Relaxed structures from a DFT study of the fcc Rh(111) / 3.6 O atoms per nm² / fcc Rh(111) junction

They can include metastable forms and reference structures, such as a clean host or a free molecule. Learned potentials proposed many of the starting structures, and made any amorphous part.

The stack (O2Rh89), relaxed in r2SCAN under constraints:
91
Lattice="8.0627 0 0 -4.0313 6.9825 0 0 0 33" pbc="T T F"
Rh 0 1.552 6.5
Rh 2.688 1.552 6.5
Rh 5.375 1.552 6.5
Rh -1.344 3.879 6.5
Rh 1.344 3.879 6.5
Rh 4.031 3.879 6.5
Rh -2.688 6.207 6.5
Rh 0 6.207 6.5
Rh 2.688 6.207 6.5
Rh 1.344 0.776 8.694
Rh 4.031 0.776 8.694
Rh 6.719 0.776 8.694
Rh 0 3.103 8.694
Rh 2.688 3.103 8.694
Rh 5.375 3.103 8.694
Rh -1.344 5.431 8.694
Rh 1.344 5.431 8.694
Rh 4.031 5.431 8.694
Rh 0 0.001 10.866
Rh 2.676 0.006 10.873
Rh 5.374 0.004 10.863
Rh -1.344 2.329 10.871
Rh 1.342 2.327 10.866
Rh 4.033 2.329 10.865
Rh -0.003 4.655 10.863
Rh 2.688 4.656 10.863
Rh 5.375 4.653 10.865
Rh 2.695 1.542 13.068
Rh 5.379 1.55 13.081
Rh 0.004 1.552 13.083
Rh -1.338 3.88 13.082
Rh 1.342 3.868 13.061
Rh 4.03 3.882 13.072
Rh -2.673 6.21 13.068
Rh 0.009 6.204 13.067
Rh 2.697 6.216 13.061
Rh 2.69 3.079 15.245
Rh 1.393 5.405 15.17
Rh 4.057 5.447 15.244
Rh 1.354 0.773 15.294
Rh 4.029 0.772 15.276
Rh 6.731 0.78 15.292
Rh 0.006 3.095 15.292
Rh 5.37 3.11 15.272
Rh -1.34 5.439 15.276
O 1.703 5.231 17.084
Rh 3.967 2.267 17.443
Rh -2.662 4.75 17.444
Rh -0.004 0.044 17.51
Rh 2.662 0.02 17.513
Rh 1.309 2.32 17.51
Rh 6.706 2.343 17.51
Rh 5.4 0.094 17.58
Rh -0.063 4.596 17.58
O 3.63 4.115 17.929
Rh -0.047 1.585 19.728
Rh 2.637 1.579 19.728
Rh 5.341 1.587 19.744
Rh -1.385 3.901 19.744
Rh -2.731 6.248 19.728
Rh -0.032 6.232 19.749
Rh 1.279 3.895 19.776
Rh 3.943 3.938 19.842
Rh 2.648 6.264 19.775
Rh 1.305 0.806 21.951
Rh 3.992 0.807 21.951
Rh 6.675 0.816 21.966
Rh -0.05 3.132 21.966
Rh 2.644 3.126 21.965
Rh 5.33 3.137 21.959
Rh -1.384 5.461 21.951
Rh 1.307 5.459 21.959
Rh 3.996 5.47 21.965
Rh 2.651 0.028 24.129
Rh 5.339 0.028 24.129
Rh 8.026 0.028 24.129
Rh 1.308 2.356 24.129
Rh 3.995 2.356 24.129
Rh 6.683 2.356 24.129
Rh -0.036 4.683 24.129
Rh 2.651 4.683 24.129
Rh 5.339 4.683 24.129
Rh -0.036 1.58 26.324
Rh 2.651 1.58 26.324
Rh 5.339 1.58 26.324
Rh -1.38 3.908 26.324
Rh 1.308 3.908 26.324
Rh 3.995 3.908 26.324
Rh -2.724 6.235 26.324
Rh -0.036 6.235 26.324
Rh 2.651 6.235 26.324

The stack (O2Rh89), relaxed in r2SCAN under constraints:
91
Lattice="8.0627 0 0 -4.0313 6.9825 0 0 0 33" pbc="T T F"
Rh 0 1.552 6.5
Rh 2.688 1.552 6.5
Rh 5.375 1.552 6.5
Rh -1.344 3.879 6.5
Rh 1.344 3.879 6.5
Rh 4.031 3.879 6.5
Rh -2.688 6.207 6.5
Rh 0 6.207 6.5
Rh 2.688 6.207 6.5
Rh 1.344 0.776 8.694
Rh 4.031 0.776 8.694
Rh 6.719 0.776 8.694
Rh 0 3.103 8.694
Rh 2.688 3.103 8.694
Rh 5.375 3.103 8.694
Rh -1.344 5.431 8.694
Rh 1.344 5.431 8.694
Rh 4.031 5.431 8.694
Rh -0.001 0.002 10.858
Rh 2.688 0 10.855
Rh 5.376 0.002 10.858
Rh 1.342 2.329 10.858
Rh 4.033 2.329 10.858
Rh 6.719 2.325 10.861
Rh 0 4.653 10.855
Rh 2.688 4.652 10.866
Rh 5.375 4.653 10.855
Rh 0.004 1.55 13.082
Rh 5.371 1.55 13.082
Rh 2.688 1.561 13.058
Rh -1.344 3.886 13.072
Rh 1.344 3.875 13.066
Rh 4.031 3.875 13.066
Rh -2.706 6.204 13.053
Rh 0.018 6.204 13.053
Rh 2.688 6.21 13.085
Rh -1.344 6.935 15.162
Rh -1.344 2.34 15.279
Rh 1.353 2.332 15.284
Rh 4.022 2.332 15.284
Rh 0.018 4.648 15.253
Rh 5.357 4.648 15.253
Rh 2.688 4.652 15.302
Rh 1.35 6.977 15.299
Rh 4.025 6.977 15.299
O -1.344 6.577 17.07
Rh 0.087 3.131 17.44
Rh 5.288 3.131 17.44
Rh 6.719 0.794 17.503
Rh 2.688 3.136 17.504
Rh 1.371 5.457 17.505
Rh 4.004 5.457 17.505
Rh 1.255 0.803 17.576
Rh 4.12 0.803 17.576
O -1.344 4.351 17.931
Rh -0.007 1.598 19.739
Rh 2.688 1.593 19.745
Rh 5.382 1.598 19.739
Rh 1.352 3.937 19.724
Rh 4.023 3.937 19.724
Rh 2.688 6.263 19.722
Rh -1.344 3.985 19.841
Rh -2.712 6.27 19.771
Rh 0.024 6.27 19.771
Rh 1.343 2.378 21.946
Rh 4.032 2.378 21.946
Rh 2.688 4.704 21.946
Rh 2.688 0.047 21.954
Rh -0.006 0.057 21.961
Rh 5.381 0.057 21.961
Rh -1.344 2.383 21.954
Rh -2.696 4.705 21.961
Rh 0.008 4.705 21.961
Rh 1.344 0.823 24.124
Rh 4.031 0.823 24.124
Rh 6.719 0.823 24.124
Rh 0 3.151 24.124
Rh 2.688 3.151 24.124
Rh 5.375 3.151 24.124
Rh -1.344 5.478 24.124
Rh 1.344 5.478 24.124
Rh 4.031 5.478 24.124
Rh 0 1.599 26.318
Rh 2.688 1.599 26.318
Rh 5.375 1.599 26.318
Rh -1.344 3.927 26.318
Rh 1.344 3.927 26.318
Rh 4.031 3.927 26.318
Rh -2.688 6.254 26.318
Rh 0 6.254 26.318
Rh 2.688 6.254 26.318

The stack (O2Rh89), relaxed in r2SCAN under constraints:
91
Lattice="8.0627 0 0 -4.0313 6.9825 0 0 0 33" pbc="T T F"
Rh 0 1.552 6.5
Rh 2.688 1.552 6.5
Rh 5.375 1.552 6.5
Rh -1.344 3.879 6.5
Rh 1.344 3.879 6.5
Rh 4.031 3.879 6.5
Rh -2.688 6.207 6.5
Rh 0 6.207 6.5
Rh 2.688 6.207 6.5
Rh 1.344 0.776 8.694
Rh 4.031 0.776 8.694
Rh 6.719 0.776 8.694
Rh 0 3.103 8.694
Rh 2.688 3.103 8.694
Rh 5.375 3.103 8.694
Rh -1.344 5.431 8.694
Rh 1.344 5.431 8.694
Rh 4.031 5.431 8.694
Rh 2.696 0.003 10.858
Rh 5.375 0.002 10.872
Rh 8.054 0.003 10.858
Rh -1.349 2.338 10.858
Rh 1.344 2.327 10.864
Rh 4.037 2.338 10.858
Rh -2.688 4.663 10.865
Rh -0.001 4.658 10.872
Rh 2.689 4.658 10.872
Rh -0.024 1.568 13.048
Rh 2.712 1.568 13.048
Rh -2.687 6.265 12.978
Rh 5.375 1.561 13.096
Rh -1.351 3.878 13.079
Rh 1.344 3.873 13.074
Rh 4.039 3.878 13.079
Rh 0.008 6.217 13.095
Rh 2.679 6.217 13.095
O -2.688 6.631 14.888
Rh -0.089 3.083 15.243
Rh 2.776 3.083 15.243
Rh 4.059 0.755 15.314
Rh 6.691 0.755 15.314
Rh 5.375 3.074 15.315
Rh 1.344 5.416 15.315
Rh -1.257 5.411 15.379
Rh 3.945 5.411 15.379
O 1.344 1.874 15.749
Rh 4.038 2.275 17.519
Rh 6.713 2.275 17.519
Rh 0.009 4.612 17.535
Rh 2.679 4.612 17.535
Rh 5.375 4.62 17.54
Rh 1.344 6.932 17.517
Rh -1.326 6.928 17.565
Rh 4.013 6.928 17.565
Rh 1.344 2.233 17.657
Rh 5.375 1.508 19.734
Rh -1.34 3.83 19.736
Rh 4.028 3.83 19.736
Rh -2.687 6.166 19.747
Rh -0.018 1.502 19.765
Rh 2.706 1.502 19.765
Rh 1.344 3.841 19.761
Rh 0 6.155 19.753
Rh 2.688 6.155 19.753
Rh 1.344 2.28 21.964
Rh 4.033 2.282 21.961
Rh 6.718 2.282 21.961
Rh -0.001 4.609 21.961
Rh 2.689 4.609 21.961
Rh 5.375 4.605 21.957
Rh -1.343 6.933 21.963
Rh 1.344 6.932 21.952
Rh 4.031 6.933 21.963
Rh 1.344 0.728 24.124
Rh 4.031 0.728 24.124
Rh 6.719 0.728 24.124
Rh 0 3.056 24.124
Rh 2.688 3.056 24.124
Rh 5.375 3.056 24.124
Rh -1.344 5.383 24.124
Rh 1.344 5.383 24.124
Rh 4.031 5.383 24.124
Rh 0 1.504 26.318
Rh 2.688 1.504 26.318
Rh 5.375 1.504 26.318
Rh -1.344 3.832 26.318
Rh 1.344 3.832 26.318
Rh 4.031 3.832 26.318
Rh -2.687 6.159 26.318
Rh 0 6.159 26.318
Rh 2.688 6.159 26.318

The stack (O2Rh89), relaxed in r2SCAN under constraints:
91
Lattice="8.0627 0 0 -4.0313 6.9825 0 0 0 33" pbc="T T F"
Rh 0 1.552 6.5
Rh 2.688 1.552 6.5
Rh 5.375 1.552 6.5
Rh -1.344 3.879 6.5
Rh 1.344 3.879 6.5
Rh 4.031 3.879 6.5
Rh -2.688 6.207 6.5
Rh 0 6.207 6.5
Rh 2.688 6.207 6.5
Rh 1.344 0.776 8.694
Rh 4.031 0.776 8.694
Rh 6.719 0.776 8.694
Rh 0 3.103 8.694
Rh 2.688 3.103 8.694
Rh 5.375 3.103 8.694
Rh -1.344 5.431 8.694
Rh 1.344 5.431 8.694
Rh 4.031 5.431 8.694
Rh 2.688 0.001 10.871
Rh 5.379 0.003 10.864
Rh 8.059 0.003 10.864
Rh -1.344 2.326 10.866
Rh 1.345 2.328 10.867
Rh 4.03 2.328 10.867
Rh 0.003 4.656 10.866
Rh 2.688 4.653 10.875
Rh 5.372 4.656 10.866
Rh -1.344 3.862 13.049
Rh 0.002 1.542 13.062
Rh 2.688 1.549 13.071
Rh 5.373 1.542 13.062
Rh 1.347 3.884 13.068
Rh 4.028 3.884 13.068
Rh -2.694 6.207 13.065
Rh 0.006 6.207 13.065
Rh 2.688 6.209 13.072
Rh 0.019 3.103 15.24
Rh 5.356 3.103 15.24
Rh -1.344 5.378 15.167
Rh 1.354 0.787 15.28
Rh 4.021 0.787 15.28
Rh 6.719 0.796 15.272
Rh 2.688 3.107 15.291
Rh 1.348 5.437 15.302
Rh 4.027 5.437 15.302
O -1.344 5.051 17.088
Rh 0.085 1.6 17.439
Rh 5.29 1.6 17.439
Rh 2.688 1.607 17.512
Rh 1.367 3.928 17.514
Rh 4.008 3.928 17.514
Rh 2.688 6.248 17.513
Rh -2.774 6.259 17.591
Rh 0.086 6.259 17.591
O -1.344 2.813 17.946
Rh 1.347 2.42 19.731
Rh 4.028 2.42 19.731
Rh 2.688 4.752 19.737
Rh -0.01 0.088 19.752
Rh 2.688 0.079 19.76
Rh 5.385 0.088 19.752
Rh -2.709 4.756 19.791
Rh 0.022 4.756 19.791
Rh -1.344 2.481 19.863
Rh 2.688 1.65 21.97
Rh 0.005 1.653 21.974
Rh 5.37 1.653 21.974
Rh -1.344 3.991 21.989
Rh 1.348 3.975 21.976
Rh 4.028 3.975 21.976
Rh -2.692 6.312 21.98
Rh 0.004 6.312 21.98
Rh 2.688 6.309 21.973
Rh 1.344 0.874 24.141
Rh 4.031 0.874 24.141
Rh 6.719 0.874 24.141
Rh 0 3.201 24.141
Rh 2.688 3.201 24.141
Rh 5.375 3.201 24.141
Rh -1.344 5.529 24.141
Rh 1.344 5.529 24.141
Rh 4.031 5.529 24.141
Rh 0 0.098 26.335
Rh 2.688 0.098 26.335
Rh 5.375 0.098 26.335
Rh -1.344 2.425 26.335
Rh 1.344 2.425 26.335
Rh 4.031 2.425 26.335
Rh -2.688 4.753 26.335
Rh 0 4.753 26.335
Rh 2.688 4.753 26.335

The stack (O2Rh89), relaxed in r2SCAN under constraints:
91
Lattice="8.0627 0 0 -4.0313 6.9825 0 0 0 33" pbc="T T F"
Rh 0 1.552 6.5
Rh 2.688 1.552 6.5
Rh 5.375 1.552 6.5
Rh -1.344 3.879 6.5
Rh 1.344 3.879 6.5
Rh 4.031 3.879 6.5
Rh -2.688 6.207 6.5
Rh 0 6.207 6.5
Rh 2.688 6.207 6.5
Rh 1.344 0.776 8.694
Rh 4.031 0.776 8.694
Rh 6.719 0.776 8.694
Rh 0 3.103 8.694
Rh 2.688 3.103 8.694
Rh 5.375 3.103 8.694
Rh -1.344 5.431 8.694
Rh 1.344 5.431 8.694
Rh 4.031 5.431 8.694
Rh -1.343 2.327 10.861
Rh 1.338 2.33 10.856
Rh 4.033 2.329 10.855
Rh 0 4.654 10.86
Rh 2.691 4.654 10.874
Rh 5.374 4.655 10.88
Rh -4.028 6.98 10.874
Rh -1.345 6.98 10.855
Rh 1.346 6.981 10.855
Rh 2.563 1.624 13.05
Rh -0.002 1.544 13.084
Rh 5.469 1.613 13.072
Rh -1.341 3.878 13.099
Rh 1.35 3.884 13.084
Rh 4.037 3.888 13.116
Rh -0.005 6.096 13.072
Rh -2.693 6.198 13.116
Rh 2.712 6.193 13.077
O 3.983 0.804 14.014
Rh 1.39 0.768 15.323
Rh 6.831 0.812 15.287
Rh 0.019 3.091 15.313
Rh 2.719 3.066 15.324
Rh 5.386 3.121 15.339
Rh 1.37 5.315 15.288
Rh -1.353 5.413 15.337
Rh 4.071 5.409 15.331
O 5.074 0.173 15.809
Rh -1.337 2.337 17.537
Rh 1.367 2.317 17.515
Rh 4.036 2.332 17.536
Rh -0.001 4.649 17.536
Rh 2.718 4.637 17.533
Rh -2.673 4.652 17.535
Rh -3.997 6.971 17.533
Rh -1.343 6.981 17.536
Rh 5.359 0.013 17.696
Rh 0.015 1.547 19.73
Rh 2.703 1.547 19.736
Rh -1.331 3.876 19.742
Rh 1.359 3.875 19.73
Rh 4.043 3.878 19.745
Rh -2.678 6.202 19.746
Rh 5.392 1.562 19.763
Rh 0.004 6.194 19.764
Rh 2.71 6.197 19.752
Rh 1.361 0.774 21.95
Rh 0.019 3.097 21.946
Rh 2.702 3.098 21.949
Rh 4.063 5.419 21.944
Rh 4.047 0.772 21.952
Rh 6.74 0.769 21.953
Rh 5.394 3.098 21.954
Rh -1.325 5.425 21.954
Rh 1.364 5.423 21.953
Rh -1.325 2.322 24.121
Rh 1.362 2.322 24.121
Rh 4.05 2.322 24.121
Rh -2.669 4.649 24.121
Rh 0.018 4.649 24.121
Rh 2.706 4.649 24.121
Rh -4.013 6.977 24.121
Rh -1.325 6.977 24.121
Rh 1.362 6.977 24.121
Rh 0.018 1.546 26.315
Rh 2.706 1.546 26.315
Rh 5.394 1.546 26.315
Rh -1.325 3.874 26.315
Rh 1.362 3.874 26.315
Rh 4.05 3.874 26.315
Rh -2.669 6.201 26.315
Rh 0.018 6.201 26.315
Rh 2.706 6.201 26.315

The stack (O2Rh89), relaxed in r2SCAN under constraints:
91
Lattice="8.0627 0 0 -4.0313 6.9825 0 0 0 33" pbc="T T F"
Rh 0 1.552 6.5
Rh 2.688 1.552 6.5
Rh 5.375 1.552 6.5
Rh -1.344 3.879 6.5
Rh 1.344 3.879 6.5
Rh 4.031 3.879 6.5
Rh -2.688 6.207 6.5
Rh 0 6.207 6.5
Rh 2.688 6.207 6.5
Rh 1.344 0.776 8.694
Rh 4.031 0.776 8.694
Rh 6.719 0.776 8.694
Rh 0 3.103 8.694
Rh 2.688 3.103 8.694
Rh 5.375 3.103 8.694
Rh -1.344 5.431 8.694
Rh 1.344 5.431 8.694
Rh 4.031 5.431 8.694
Rh 0.004 0 10.866
Rh 2.686 0.001 10.869
Rh -1.341 2.326 10.863
Rh 1.345 2.324 10.865
Rh 4.028 2.328 10.863
Rh 0 4.656 10.862
Rh 2.675 4.662 10.871
Rh 5.373 4.657 10.863
Rh 1.343 6.982 10.861
Rh 5.377 1.536 13.052
Rh 0.003 1.55 13.079
Rh 2.691 1.551 13.086
Rh -1.329 3.886 13.052
Rh 1.352 3.878 13.069
Rh 4.028 3.883 13.064
Rh -2.684 6.206 13.085
Rh 0.006 6.204 13.073
Rh 2.694 6.202 13.07
Rh 5.41 3.084 15.119
Rh 1.339 0.78 15.3
Rh 4.043 0.76 15.278
Rh 6.732 0.765 15.28
Rh 0.018 3.099 15.28
Rh 2.672 3.11 15.282
Rh -1.324 5.431 15.279
Rh 1.348 5.428 15.28
Rh 4.019 5.443 15.283
O 5.695 2.925 17.006
Rh -0.013 0.032 17.491
Rh 2.687 0.007 17.503
Rh 1.316 2.33 17.492
Rh 3.938 2.286 17.528
Rh 0.028 4.667 17.478
Rh 2.666 4.671 17.485
Rh -2.696 4.765 17.527
Rh 1.352 6.959 17.477
O -1.277 2.294 18.802
Rh 5.3 1.485 19.743
Rh 2.708 1.554 19.731
Rh 1.367 3.883 19.7
Rh 4.025 3.887 19.738
Rh -1.32 3.984 19.744
Rh -2.675 6.197 19.731
Rh 0.016 6.203 19.716
Rh 2.7 6.193 19.7
Rh 0.143 1.474 19.765
Rh 2.703 3.101 21.941
Rh 1.363 5.425 21.935
Rh 4.046 5.427 21.941
Rh 1.368 0.768 21.959
Rh 4.049 0.771 21.954
Rh 6.736 0.769 21.961
Rh 0.02 3.101 21.96
Rh 5.391 3.099 21.961
Rh -1.326 5.426 21.955
Rh -1.325 2.322 24.121
Rh 1.362 2.322 24.121
Rh 4.05 2.322 24.121
Rh -2.669 4.649 24.121
Rh 0.018 4.649 24.121
Rh 2.706 4.649 24.121
Rh -4.013 6.977 24.121
Rh -1.325 6.977 24.121
Rh 1.362 6.977 24.121
Rh 0.018 1.546 26.315
Rh 2.706 1.546 26.315
Rh 5.393 1.546 26.315
Rh -1.325 3.874 26.315
Rh 1.362 3.874 26.315
Rh 4.05 3.874 26.315
Rh -2.669 6.201 26.315
Rh 0.018 6.201 26.315
Rh 2.706 6.201 26.315

The stack (O2Rh89), relaxed in r2SCAN under constraints:
91
Lattice="8.0627 0 0 -4.0313 6.9825 0 0 0 33" pbc="T T F"
Rh 0 1.552 6.5
Rh 2.688 1.552 6.5
Rh 5.375 1.552 6.5
Rh -1.344 3.879 6.5
Rh 1.344 3.879 6.5
Rh 4.031 3.879 6.5
Rh -2.688 6.207 6.5
Rh 0 6.207 6.5
Rh 2.688 6.207 6.5
Rh 1.344 0.776 8.694
Rh 4.031 0.776 8.694
Rh 6.719 0.776 8.694
Rh 0 3.103 8.694
Rh 2.688 3.103 8.694
Rh 5.375 3.103 8.694
Rh -1.344 5.431 8.694
Rh 1.344 5.431 8.694
Rh 4.031 5.431 8.694
Rh 2.69 0.002 10.862
Rh 8.051 0.005 10.852
Rh 1.342 2.326 10.878
Rh 4.025 2.322 10.863
Rh 6.715 2.324 10.867
Rh 5.374 4.64 10.851
Rh -0.002 4.653 10.878
Rh 2.683 4.652 10.873
Rh 1.337 6.979 10.863
Rh -2.724 6.184 12.926
Rh 5.369 1.548 13.086
Rh -0.02 1.551 13.087
Rh 2.698 1.561 13.089
Rh -1.354 3.862 13.086
Rh 1.349 3.882 13.107
Rh 4.017 3.866 13.086
Rh 0.013 6.212 13.089
Rh 2.668 6.201 13.086
O -2.996 6.031 14.808
Rh 4.049 0.785 15.291
Rh 6.689 0.783 15.287
Rh 1.35 0.888 15.338
Rh -0.001 3.105 15.313
Rh 2.701 3.133 15.299
Rh 5.366 3.075 15.286
Rh -1.246 5.381 15.337
Rh 1.374 5.428 15.299
O 3.958 5.389 16.584
Rh 2.693 0.005 17.536
Rh 5.349 0.002 17.497
Rh -0.024 0.094 17.542
Rh 1.328 2.319 17.536
Rh 4.018 2.308 17.496
Rh 6.705 2.322 17.517
Rh -2.619 4.59 17.543
Rh -0.019 4.651 17.538
Rh 2.548 4.578 17.574
Rh 2.67 1.546 19.737
Rh 5.358 1.544 19.728
Rh -0.015 6.198 19.738
Rh -0.019 1.547 19.752
Rh -1.358 3.867 19.753
Rh 1.31 3.861 19.763
Rh 4.015 3.869 19.756
Rh -2.706 6.198 19.757
Rh 2.669 6.201 19.756
Rh 1.33 2.316 21.969
Rh 4.014 2.319 21.957
Rh 6.698 2.317 21.965
Rh 2.669 4.647 21.956
Rh 5.359 4.646 21.955
Rh -0.019 4.653 21.968
Rh -1.362 6.975 21.958
Rh 1.326 6.976 21.957
Rh 4.013 6.976 21.955
Rh 1.326 0.767 24.123
Rh 4.013 0.767 24.123
Rh 6.701 0.767 24.123
Rh -0.018 3.095 24.123
Rh 2.669 3.095 24.123
Rh 5.357 3.095 24.123
Rh -1.362 5.422 24.123
Rh 1.326 5.422 24.123
Rh 4.013 5.422 24.123
Rh -0.018 1.543 26.317
Rh 2.669 1.543 26.317
Rh 5.357 1.543 26.317
Rh -1.362 3.871 26.317
Rh 1.326 3.871 26.317
Rh 4.013 3.871 26.317
Rh -2.706 6.198 26.317
Rh -0.018 6.198 26.317
Rh 2.669 6.198 26.317

The stack (O2Rh89), relaxed in r2SCAN under constraints:
91
Lattice="8.0627 0 0 -4.0313 6.9825 0 0 0 33" pbc="T T F"
Rh 0 1.552 6.5
Rh 2.688 1.552 6.5
Rh 5.375 1.552 6.5
Rh -1.344 3.879 6.5
Rh 1.344 3.879 6.5
Rh 4.031 3.879 6.5
Rh -2.688 6.207 6.5
Rh 0 6.207 6.5
Rh 2.688 6.207 6.5
Rh 1.344 0.776 8.694
Rh 4.031 0.776 8.694
Rh 6.719 0.776 8.694
Rh 0 3.103 8.694
Rh 2.688 3.103 8.694
Rh 5.375 3.103 8.694
Rh -1.344 5.431 8.694
Rh 1.344 5.431 8.694
Rh 4.031 5.431 8.694
Rh 5.377 0.002 10.858
Rh 8.059 0.003 10.858
Rh 1.347 2.33 10.862
Rh 4.029 2.33 10.86
Rh 6.719 2.326 10.858
Rh -2.685 4.656 10.858
Rh 0.002 4.654 10.859
Rh 2.688 4.652 10.862
Rh -1.343 6.981 10.858
Rh 2.682 1.541 13.059
Rh 0 1.551 13.077
Rh 5.371 1.553 13.067
Rh -1.342 3.881 13.074
Rh 1.344 3.879 13.069
Rh 4.038 3.89 13.059
Rh -2.691 6.209 13.071
Rh -0.001 6.204 13.073
Rh 2.688 6.205 13.077
Rh 4.021 2.335 15.238
Rh -1.344 2.332 15.268
Rh 1.356 2.318 15.275
Rh -2.673 4.679 15.269
Rh -0.003 4.657 15.256
Rh 2.703 4.651 15.276
Rh -4.027 6.98 15.3
Rh -1.357 6.959 15.268
Rh 1.34 6.98 15.268
Rh 3.968 0.894 17.394
Rh 0.1 3.025 17.446
Rh 5.238 3.096 17.395
Rh 1.459 5.381 17.447
Rh 1.343 0.737 17.492
Rh 6.721 0.772 17.507
Rh 2.676 3.108 17.492
Rh 4.062 5.449 17.492
O -1.355 4.171 17.961
O -0.264 6.066 17.959
Rh -0.023 1.544 19.726
Rh 2.66 1.559 19.718
Rh 5.366 1.555 19.712
Rh 1.347 3.874 19.743
Rh 4.008 3.896 19.718
Rh 2.681 6.226 19.726
Rh -2.738 6.233 19.754
Rh -1.367 3.913 19.878
Rh -0.043 6.206 19.876
Rh 4.012 2.337 21.94
Rh 2.663 0.016 21.97
Rh 5.362 0.018 21.963
Rh 8.037 0.013 21.971
Rh 1.326 2.333 21.952
Rh 6.695 2.325 21.964
Rh -0.006 4.655 21.985
Rh 2.671 4.664 21.952
Rh 5.348 4.667 21.971
Rh 1.329 0.783 24.135
Rh 4.017 0.783 24.135
Rh 6.704 0.783 24.135
Rh -0.015 3.11 24.135
Rh 2.673 3.11 24.135
Rh 5.36 3.11 24.135
Rh -1.359 5.438 24.135
Rh 1.329 5.438 24.135
Rh 4.017 5.438 24.135
Rh -0.015 1.558 26.329
Rh 2.673 1.558 26.329
Rh 5.36 1.558 26.329
Rh -1.359 3.886 26.329
Rh 1.329 3.886 26.329
Rh 4.017 3.886 26.329
Rh -2.702 6.213 26.329
Rh -0.015 6.213 26.329
Rh 2.673 6.213 26.329

The stack (O2Rh89), relaxed in r2SCAN under constraints:
91
Lattice="8.0627 0 0 -4.0313 6.9825 0 0 0 33" pbc="T T F"
Rh 0 1.552 6.5
Rh 2.688 1.552 6.5
Rh 5.375 1.552 6.5
Rh -1.344 3.879 6.5
Rh 1.344 3.879 6.5
Rh 4.031 3.879 6.5
Rh -2.688 6.207 6.5
Rh 0 6.207 6.5
Rh 2.688 6.207 6.5
Rh 1.344 0.776 8.694
Rh 4.031 0.776 8.694
Rh 6.719 0.776 8.694
Rh 0 3.103 8.694
Rh 2.688 3.103 8.694
Rh 5.375 3.103 8.694
Rh -1.344 5.431 8.694
Rh 1.344 5.431 8.694
Rh 4.031 5.431 8.694
Rh 0.008 0.002 10.863
Rh 2.686 0 10.865
Rh 5.377 0.001 10.864
Rh 1.345 2.32 10.863
Rh 4.032 2.329 10.87
Rh 6.716 2.329 10.875
Rh -0.001 4.653 10.864
Rh 2.69 4.654 10.869
Rh 5.374 4.654 10.869
Rh -0.017 6.218 13.048
Rh 0 1.552 13.074
Rh 2.681 1.552 13.07
Rh 5.375 1.551 13.073
Rh -1.342 3.881 13.073
Rh 1.342 3.864 13.054
Rh 4.027 3.882 13.076
Rh -2.691 6.213 13.07
Rh 2.699 6.216 13.054
Rh 1.311 5.45 15.118
Rh 1.352 0.771 15.304
Rh 4.019 0.776 15.281
Rh 6.717 0.783 15.284
Rh -0.006 3.101 15.285
Rh 2.706 3.091 15.287
Rh 5.374 3.105 15.275
Rh -1.35 5.442 15.28
Rh 4.052 5.422 15.286
O 1.051 5.598 17.012
Rh 0.016 1.539 17.516
Rh 2.714 1.515 17.503
Rh 5.378 1.568 17.481
Rh 1.367 3.762 17.543
Rh -1.356 3.866 17.482
Rh 4.068 3.859 17.492
Rh -2.645 6.2 17.503
Rh 2.799 6.243 17.542
O -0.051 6.234 18.805
Rh 5.466 0.062 19.747
Rh 1.346 2.33 19.739
Rh 4.035 2.336 19.703
Rh 6.716 2.327 19.717
Rh -0.009 4.544 19.748
Rh 2.71 4.641 19.744
Rh 5.367 4.645 19.703
Rh 4.028 6.975 19.739
Rh 2.562 0.071 19.772
Rh 2.687 3.101 21.948
Rh 5.37 3.103 21.941
Rh 4.03 5.427 21.948
Rh 1.334 0.777 21.965
Rh 4.029 0.777 21.967
Rh 6.716 0.775 21.959
Rh -0.004 3.102 21.96
Rh -1.349 5.428 21.967
Rh 1.342 5.429 21.967
Rh -0.004 1.552 24.127
Rh 2.684 1.552 24.127
Rh 5.371 1.552 24.127
Rh -1.348 3.88 24.127
Rh 1.34 3.88 24.127
Rh 4.028 3.88 24.127
Rh -2.691 6.207 24.127
Rh -0.004 6.207 24.127
Rh 2.684 6.207 24.127
Rh 2.684 0 26.322
Rh 5.371 0 26.322
Rh 8.059 0 26.322
Rh 1.34 2.328 26.322
Rh 4.028 2.328 26.322
Rh 6.715 2.328 26.322
Rh -0.004 4.655 26.322
Rh 2.684 4.655 26.322
Rh 5.371 4.655 26.322
